Computed properties of SrCa3Ru4P4 (I4mm)

SrCa3Ru4P4 was modelled from SrRuP (P4/nmm; itself a constructed crystal) by replacing 75% of the Sr by Ca in an ordered pattern.

The DFT code relaxed the cell in r2SCAN, with the DFT code's soft PAW datasets, plane waves to 500 eV, Gaussian smearing of 0.1 eV. A copy was also relaxed with the hybrid HSE06, PBEsol and the machine-learned potential PET-OMat-S.

Computing times, on virtual CPUs of a shared Intel Xeon server
Method | k-points | One run
r2SCAN | 6×6×6 | 3.5 min on 2 CPUs
PBEsol | 6×6×6 | 2.6 min on 1 CPU
r2SCAN+SOC | 6×6×6 | 7.6 min on 2 CPUs
HSE06 | 6×6×6 | 3.7 min on 8 CPUs
PET-OMat-S | n/a | under 1 s on 1 CPU
PBEsol+DMFT (w2dynamics) | 6×6×6 | not given
One run is the wall time to compute the 12-atom cell from scratch, at fixed geometry with those k-points, plus any analysis of its bands, orbitals and charges, which differs between methods. DMFT's k-points and times are for primitive cells, which can have fewer atoms, and one run covers its bands and all the iterations of its loop.

The formation energy's elemental references include orthorhombic P. HSE06 tends to make a metal's bands too wide and its moments too large, so a GGA is often nearer to measurement. The density of states is a broadened average over interpolated bands, and can be 20% or more from the value at the Fermi level itself.

Tetragonal, I4mm (No. 107), with a = 5.656 Å, c = 16.609 Å
P 4b (0, 1/2, 0.1798), 2a (0, 0, 0.3240), 2a (0, 0, 0.8227)
Ca 4b (0, 1/2, 0.3978), 2a (0, 0, 0.1027)
Sr 2a (0, 0, 0.5898)
Ru 8c (0.250, 0.250, 0.2514)

At 0 K, r2SCAN finds no imaginary vibration at the zone centre.

Formation energy (eV/atom): r2SCAN gives −0.933, HSE06 gives −0.965, PBEsol gives −0.874, PET-OMat-S gives −0.848
Volume per atom (Å³): r2SCAN gives 22.14, HSE06 gives 22.05, PBEsol gives 20.85, PET-OMat-S gives 22.06
Bulk modulus (GPa): PBEsol gives 42, PET-OMat-S gives 62
Density of states within 0.4 eV of E_F (states/eV per atom): r2SCAN gives 0.51, HSE06 gives 0.40, PBEsol gives 0.56
Shear modulus (GPa): PBEsol gives 39, PET-OMat-S gives 41
Debye temperature from elasticity (K): PBEsol gives 335, PET-OMat-S gives 348

It has no band gap in r2SCAN. It has none in HSE06 either. Dynamical mean-field theory (PBEsol+DMFT in w2dynamics; U = 4.7 eV and J = 0.62 eV on Ru d; a static U of 2 eV on P p) describes the paramagnet at 600 K. Such results depend on U and J, and some true Mott insulators stay metals. The paramagnet is a Fermi liquid. It has a mass enhancement of 1.0 and no large unscreened d moment.